Relaxed structures: Fm-3m SrSe(100) on R-3m Ca2PI(0001)

5 cells of SrSe(100) on 6 of Ca2PI(0001), with [011] along [11-20]; the film is strained by +0.8% and −3.0% in the plane and +0.6% along its normal. The learned potential PET-MAD placed the film on the substrate, for up to three pairs of terminations. DFT then relaxed up to 6 Å on each side of the interface, with the rest of the substrate held and the rest of the film rigid, and the same atoms of each slab alone.

The interface (36 Ca, 18 I, 18 P, 30 Se and 30 Sr atoms), relaxed in r2SCAN+rVV10:
132
Lattice="-2.1445 3.7144 0 -19.3006 -11.1432 0 0 0 56" pbc="T T F"
I -15.137 -6.265 7.596
I -8.704 -2.55 7.596
I -2.27 1.164 7.596
Ca -15.15 -3.798 9.643
Ca -8.717 -0.083 9.643
Ca -2.283 3.631 9.643
Ca -17.051 -7.373 9.822
Ca -10.618 -3.659 9.822
Ca -4.184 0.056 9.822
P -19.3 -8.668 11.028
P -12.867 -4.954 11.028
P -6.433 -1.239 11.028
P -17.162 -4.959 11.264
P -10.729 -1.245 11.264
P -4.295 2.469 11.264
Ca -19.356 -6.225 12.505
Ca -12.922 -2.511 12.505
Ca -6.489 1.204 12.505
Ca -14.963 -6.166 12.585
Ca -8.53 -2.452 12.585
Ca -2.096 1.263 12.585
I -17.156 -7.429 14.818
I -12.867 -7.429 14.818
I -10.723 -3.714 14.818
I -6.433 -3.714 14.818
I -4.289 0 14.818
I 0 0 14.818
Ca -19.301 -8.667 17.101
Ca -15.011 -8.667 17.101
Ca -12.867 -4.952 17.101
Ca -8.578 -4.952 17.101
Ca -6.434 -1.238 17.101
Ca -2.144 -1.238 17.101
P -17.156 -9.905 18.508
P -15.011 -6.191 18.508
P -10.723 -6.191 18.508
P -8.578 -2.476 18.508
P -4.289 -2.476 18.508
P -2.144 1.238 18.508
Ca -17.156 -7.429 19.915
Ca -12.867 -7.429 19.915
Ca -10.723 -3.714 19.915
Ca -6.433 -3.714 19.915
Ca -4.289 0 19.915
Ca 0 0 19.915
I -19.301 -8.667 22.198
I -15.011 -8.667 22.198
I -12.867 -4.952 22.198
I -8.578 -4.952 22.198
I -6.434 -1.238 22.198
I -2.144 -1.238 22.198
Ca -15.047 -6.209 24.427
Ca -2.179 1.22 24.438
Ca -17.114 -9.879 24.474
Ca -10.683 -6.166 24.51
Ca -8.617 -2.497 24.45
Ca -4.239 -2.445 24.522
P -19.283 -11.131 25.75
P -12.864 -7.425 25.767
P -6.424 -3.707 25.777
P -17.159 -7.428 25.935
P -10.735 -3.72 25.987
P -4.279 0.008 26
Ca -19.371 -8.706 27.169
Ca -12.98 -5.016 27.19
Ca -6.516 -1.284 27.199
Ca -14.917 -8.61 27.332
Ca -8.471 -4.888 27.362
Ca -1.991 -1.147 27.363
I -14.952 -6.153 29.379
I -8.459 -2.404 29.369
I -1.96 1.348 29.398
Se -16.968 -9.791 32.593
Sr -19.992 -9.061 32.743
Sr -16.087 -6.807 32.739
Se -9.265 -5.344 32.675
Se -5.364 -3.092 32.673
Se -13.083 -7.548 32.771
Sr -12.255 -4.594 32.843
Sr -8.387 -2.361 32.765
Se -1.547 -0.888 32.784
Sr -4.519 -0.128 32.84
Sr -16.966 -9.79 35.805
Se -19.958 -9.042 35.845
Se -16.117 -6.824 35.843
Sr -9.244 -5.332 35.837
Sr -5.387 -3.105 35.837
Sr -13.113 -7.565 35.857
Se -12.243 -4.587 35.889
Se -8.387 -2.361 35.854
Sr -1.519 -0.872 35.861
Se -4.533 -0.136 35.888
Se -16.966 -9.79 38.983
Sr -19.968 -9.047 38.983
Se -13.105 -7.561 38.983
Sr -16.108 -6.819 38.983
Se -9.245 -5.333 38.983
Sr -12.248 -4.59 38.983
Se -5.385 -3.104 38.983
Sr -8.388 -2.361 38.983
Se -1.525 -0.876 38.983
Sr -4.527 -0.133 38.983
Sr -16.966 -9.79 42.126
Se -19.968 -9.047 42.126
Sr -13.105 -7.561 42.126
Se -16.108 -6.819 42.126
Sr -9.245 -5.333 42.126
Se -12.248 -4.59 42.126
Sr -5.385 -3.104 42.126
Se -8.388 -2.361 42.126
Sr -1.525 -0.876 42.126
Se -4.527 -0.133 42.126
Se -16.962 -9.788 45.244
Se -13.102 -7.56 45.244
Se -9.242 -5.331 45.244
Se -5.382 -3.102 45.244
Se -1.522 -0.874 45.244
Sr -19.962 -9.045 45.27
Sr -16.102 -6.816 45.27
Sr -12.241 -4.587 45.27
Sr -8.381 -2.359 45.27
Sr -4.521 -0.13 45.27
Sr -16.962 -9.789 48.316
Sr -13.102 -7.56 48.316
Sr -9.242 -5.332 48.316
Sr -5.382 -3.103 48.316
Sr -1.522 -0.874 48.316
Se -19.965 -9.046 48.401
Se -16.105 -6.817 48.401
Se -12.244 -4.588 48.401
Se -8.384 -2.36 48.401
Se -4.524 -0.131 48.401

The strained slab of Fm-3m SrSe(100) alone (30 Se and 30 Sr atoms), relaxed in r2SCAN+rVV10:
60
Lattice="-2.1445 3.7144 0 -19.3006 -11.1432 0 0 0 28.8" pbc="T T F"
Se -16.957 -9.786 6.556
Sr -19.958 -9.043 6.64
Se -13.098 -7.556 6.557
Sr -16.099 -6.814 6.64
Se -9.237 -5.329 6.558
Sr -12.239 -4.585 6.64
Se -5.376 -3.101 6.556
Sr -8.378 -2.358 6.64
Se -1.517 -0.872 6.554
Sr -4.519 -0.13 6.639
Sr -16.959 -9.786 9.683
Se -19.961 -9.043 9.711
Sr -13.099 -7.557 9.684
Se -16.102 -6.814 9.711
Sr -9.238 -5.329 9.684
Se -12.242 -4.585 9.711
Sr -5.377 -3.103 9.683
Se -8.38 -2.358 9.711
Sr -1.516 -0.873 9.682
Se -4.52 -0.129 9.711
Se -16.961 -9.786 12.828
Sr -19.963 -9.043 12.828
Se -13.101 -7.558 12.828
Sr -16.103 -6.815 12.828
Se -9.241 -5.329 12.828
Sr -12.243 -4.586 12.828
Se -5.381 -3.1 12.828
Sr -8.383 -2.357 12.828
Se -1.521 -0.872 12.828
Sr -4.523 -0.129 12.828
Sr -16.961 -9.786 15.971
Se -19.963 -9.043 15.971
Sr -13.101 -7.558 15.971
Se -16.103 -6.815 15.971
Sr -9.241 -5.329 15.971
Se -12.243 -4.586 15.971
Sr -5.381 -3.1 15.971
Se -8.383 -2.357 15.971
Sr -1.521 -0.872 15.971
Se -4.523 -0.129 15.971
Se -16.958 -9.784 19.089
Sr -19.957 -9.041 19.115
Se -13.098 -7.556 19.089
Sr -16.097 -6.812 19.115
Se -9.238 -5.327 19.089
Sr -12.237 -4.584 19.115
Se -5.378 -3.099 19.089
Sr -8.377 -2.355 19.115
Se -1.518 -0.87 19.089
Sr -4.517 -0.126 19.115
Sr -16.958 -9.785 22.161
Se -19.96 -9.042 22.246
Sr -13.098 -7.556 22.161
Se -16.1 -6.813 22.246
Sr -9.237 -5.328 22.161
Se -12.24 -4.584 22.246
Sr -5.377 -3.099 22.161
Se -8.38 -2.356 22.246
Sr -1.517 -0.87 22.161
Se -4.52 -0.127 22.246
